Relaxed surfaces of Co2SiP (P21/m)

Miller indices refer to the conventional cell with roughly a = 5.2 Å, b = 3.1 Å, c = 5.7 Å, beta = 90.5°. A slab's termination, or an adsorbate's site, needn't be the most stable one. Unless it was free, the lattice is the bulk crystal's, which may come from another functional.

A (011) slab (16 Co, 8 P and 8 Si atoms), relaxed in r2SCAN:
32
Lattice="5.0001 0 0 -0.0217 6.4947 0 0 0 24.2629" pbc="T T F"
P 3.399 0.647 7.118
Si 4.074 3.88 7.271
Co 4.987 1.928 7.943
Co 2.477 5.286 8.01
Co 2.55 2.49 8.192
Co 4.905 5.827 8.166
P 1.551 0.649 8.738
Si 0.919 3.866 8.797
Si 4.08 2.462 9.885
P 3.475 5.667 9.854
Co 0.016 0.524 10.583
Co 2.487 3.879 10.653
Co 2.483 0.996 10.777
Co 4.967 4.347 10.889
P 1.508 5.691 11.648
Si 0.915 2.393 11.652
Si 4.064 0.905 12.611
P 3.449 4.101 12.615
Co -0.011 5.446 13.374
Co 2.496 2.302 13.486
Co 2.469 5.914 13.61
Co 4.962 2.774 13.68
Si 0.898 0.836 14.378
P 1.482 4.125 14.409
P 3.427 2.649 15.525
Si 4.038 5.926 15.465
Co 2.429 0.808 16.071
Co 0.052 3.966 16.097
Co 4.992 1.369 16.32
Co 2.48 4.506 16.253
Si 0.883 5.912 16.992
P 1.58 2.65 17.145
